Relaxed surfaces of Mg4SSe3 (P-43m)

Miller indices refer to the conventional cell with roughly a = 5.8 Å. A slab's termination, or an adsorbate's site, needn't be the most stable one. Unless it was free, the lattice is the bulk crystal's, which may come from another functional.

A (110) slab (12 Mg, 3 S and 9 Se atoms), relaxed in r2SCAN+rVV10 with the first 8 atoms held:
24
Lattice="5.857 0 0 0 8.283 0 0 0 24.7277" pbc="T T F"
Mg 1.426 4.142 11.302
Mg 1.426 0 11.409
Se 2.928 2.071 11.355
Se 2.928 6.212 11.355
S 0 0 13.426
Mg 4.431 2.017 13.426
Se 0 4.142 13.426
Mg 4.431 6.266 13.426
Se 3.022 2.112 7.064
Se 3.022 6.171 7.064
Mg 1.849 0 7.621
Mg 1.71 4.142 7.628
Mg 4.393 2.136 9.206
Mg 4.393 6.147 9.206
Se 5.824 0 9.302
S 5.833 4.142 9.312
Mg 1.376 0 15.511
Se 2.909 2.055 15.493
Se 2.909 6.228 15.493
Mg 1.425 4.142 15.588
Mg 4.753 2.1 17.214
Mg 4.753 6.183 17.214
S 0.037 4.142 17.57
Se 0.118 0 17.727

A (210) slab (32 Mg, 8 S and 24 Se atoms), relaxed in r2SCAN+rVV10 with the first 24 atoms held:
64
Lattice="11.7139 0 0 0 13.0966 0 0 0 24.7973" pbc="T T F"
Mg 1.426 11.115 10.485
Mg 7.283 11.115 10.485
Se 2.928 0 11.089
Se 8.785 0 11.089
Se 0 6.548 11.089
Se 5.857 6.548 11.089
Mg 1.426 1.982 11.693
Mg 7.283 1.982 11.693
Mg 4.431 8.564 11.761
Mg 10.288 8.564 11.761
Se 2.928 3.929 12.399
Se 8.785 3.929 12.399
S 0 10.477 12.399
S 5.857 10.477 12.399
Mg 4.431 12.391 13.036
Mg 10.288 12.391 13.036
Mg 1.426 5.876 13.105
Mg 7.283 5.876 13.105
Se 0 1.31 13.708
Se 5.857 1.31 13.708
Se 2.928 7.858 13.708
Se 8.785 7.858 13.708
Mg 1.426 9.839 14.312
Mg 7.283 9.839 14.312
Se 3.159 0.887 7.185
S 0.105 7.48 7.203
Mg 10.933 9.38 8.091
Mg 2.058 2.849 8.18
Mg 6.121 4.34 8.189
Se 3.456 5.049 8.236
Se 8.502 5.153 8.185
Mg 3.367 11.493 8.157
Se 0.265 11.707 8.303
Se 5.901 11.748 8.476
Mg 1.619 7.154 8.915
Mg 4.732 0.756 9.143
Mg 10.695 0.445 9.428
Mg 7.744 7.116 9.46
S 0.057 2.637 9.687
Se 3.001 9.257 9.678
Se 8.913 9.28 9.721
S 5.862 2.715 9.911
Mg 10.19 4.591 10.198
Mg 4.369 4.544 10.547
Mg 10.226 3.314 14.25
Mg 4.333 3.267 14.6
S 0.005 5.143 14.887
S 5.914 5.221 15.11
Se 3.056 11.674 15.076
Se 8.858 11.698 15.119
Mg 1.887 0.742 15.337
Mg 4.838 7.413 15.369
Mg 10.589 7.102 15.654
Mg 7.476 0.704 15.882
Se 0.044 9.206 16.321
Se 6.122 9.248 16.494
Se 2.645 2.705 16.612
Se 9.313 2.809 16.561
Mg 0.265 3.518 16.608
Mg 7.915 5.009 16.617
Mg 9.224 9.462 16.641
Mg 5.076 11.575 16.707
S 5.962 0.378 17.594
Se 9.016 6.971 17.612

A (111) slab (16 Mg, 4 S and 12 Se atoms), relaxed in r2SCAN+rVV10 with the first 12 atoms held:
32
Lattice="8.283 0 0 4.1415 7.1733 0 0 0 27.7581" pbc="T T F"
S 0 0 11.365
Se 4.142 0 11.365
Se 2.071 3.587 11.365
Se 6.212 3.587 11.365
Mg 0 0 13.835
Mg 6.266 3.618 13.923
Mg 10.3 3.618 13.923
Mg 8.283 7.111 13.923
Se 2.071 1.196 14.746
Se 6.212 1.196 14.746
Se 4.142 4.782 14.746
S 8.283 4.782 14.746
Mg 2.021 1.167 7.77
Mg 6.259 1.168 7.769
Mg 4.141 4.84 7.77
Se 8.282 2.567 7.938
Se 6.364 5.89 7.941
Se 10.201 5.891 7.938
S 4.14 2.392 8.043
Mg 8.283 2.342 10.488
Mg 6.169 6.002 10.491
Mg 10.396 6.002 10.488
Mg 4.142 2.391 10.554
Mg 8.193 4.834 17.185
Mg 2.105 1.017 17.27
Mg 4.313 4.842 17.27
Mg 6.13 1.243 17.404
S 4.025 2.458 18.108
Se 8.357 2.407 18.22
Se 10.377 5.906 18.22
Se 6.278 5.94 18.336
Mg 2.12 3.558 19.05

A (331) slab (32 Mg, 8 S and 24 Se atoms), relaxed in r2SCAN+rVV10 with the first 27 atoms held:
64
Lattice="8.283 0 0 4.1415 18.0524 0 0 0 24.1229" pbc="T T F"
Mg 2.125 3.363 9.917
Mg 6.158 3.363 9.917
Mg 4.142 12.302 9.952
S 4.142 4.751 10.244
Se 8.283 4.751 10.244
Se 6.212 13.777 10.244
Se 10.354 13.777 10.244
Mg 8.283 18.028 11.191
Mg 2.125 9.063 11.261
Mg 6.158 9.063 11.261
Mg 4.142 18.003 11.296
Se 2.071 1.425 11.588
Se 6.212 1.425 11.588
S 4.142 10.451 11.588
Se 8.283 10.451 11.588
Mg 4.142 5.676 12.535
Mg 8.283 5.651 12.64
Mg 6.158 14.764 12.605
Mg 10.408 14.764 12.605
Se 2.071 7.126 12.932
Se 6.212 7.126 12.932
S 4.142 16.152 12.932
Se 8.283 16.152 12.932
Mg 2.017 2.412 13.948
Mg 6.266 2.412 13.948
Mg 4.142 11.377 13.878
Mg 8.283 11.352 13.983
Se 2.112 2.678 7.422
Se 6.171 2.678 7.422
Se 4.142 11.748 7.415
S 8.283 11.631 7.541
Mg 4.142 1.328 7.733
Mg 6.241 10.492 7.67
Mg 10.325 10.492 7.67
Mg 8.283 1.473 7.758
Se 2.108 8.176 8.701
Se 6.175 8.176 8.701
Se 4.142 17.17 8.708
S 8.283 17.172 8.758
Mg 4.142 6.778 9.096
Mg 6.269 15.904 9.054
Mg 10.297 15.904 9.054
Mg 8.283 6.97 9.254
Mg 8.283 12.335 9.892
Se 4.142 3.791 14.146
S 8.283 3.788 14.13
Se 6.21 12.816 14.161
Se 10.356 12.816 14.161
Mg 4.142 17.232 15.413
Mg 2.023 8.268 15.526
Mg 6.26 8.268 15.526
S 8.283 9.535 15.472
Mg 8.283 17.285 15.514
Se 2.047 0.601 15.626
Se 6.236 0.601 15.626
Se 4.142 9.61 15.615
Mg 8.283 5.085 16.214
Mg 4.142 5.231 16.261
Mg 6.238 14.252 16.284
Mg 10.328 14.252 16.284
S 8.283 15.243 16.834
Se 2.029 6.202 17.031
Se 6.254 6.202 17.031
Se 4.142 15.268 17.056

A (110) slab (24 Mg, 6 S and 18 Se atoms), relaxed in r2SCAN+rVV10:
48
Lattice="8.283 0 0 0 11.7139 0 0 0 26.8523" pbc="T T F"
Se 2.111 8.759 7.026
Se 6.172 8.759 7.026
Mg 0 9.765 7.728
Mg 4.142 9.921 7.737
Mg 2.121 7.124 9.024
Mg 6.162 7.124 9.024
Se 0 5.75 9.09
Se 0 0.126 9.266
S 4.142 0.095 9.334
S 4.142 5.847 9.252
Mg 2.131 1.335 9.782
Mg 6.152 1.335 9.782
Se 2.042 8.844 11.171
Se 6.241 8.844 11.171
Mg 0 4.649 11.3
Mg 4.142 4.627 11.259
Mg 4.142 10.256 11.391
Se 2.067 3.09 11.511
Se 6.216 3.09 11.511
Mg 0 10.336 11.484
Mg 2.01 7.405 13.275
Mg 6.273 7.405 13.275
S 0 0.116 13.437
Se 4.142 0.12 13.391
S 0 5.973 13.415
Se 4.142 5.977 13.461
Mg 2.01 1.548 13.577
Mg 6.273 1.548 13.577
Se 2.067 8.947 15.342
Se 6.216 8.947 15.342
Mg 0 4.479 15.368
Mg 4.142 4.399 15.461
Mg 0 10.506 15.552
Mg 4.142 10.484 15.593
Se 2.042 2.987 15.681
Se 6.241 2.987 15.681
Mg 2.131 7.192 17.071
Mg 6.152 7.192 17.071
S 4.142 5.952 17.518
Se 0 5.983 17.586
S 4.142 11.704 17.6
Mg 2.121 1.267 17.828
Mg 6.162 1.267 17.828
Se 0 11.607 17.762
Mg 0 3.908 19.124
Mg 4.142 4.064 19.115
Se 2.111 2.902 19.827
Se 6.172 2.902 19.827
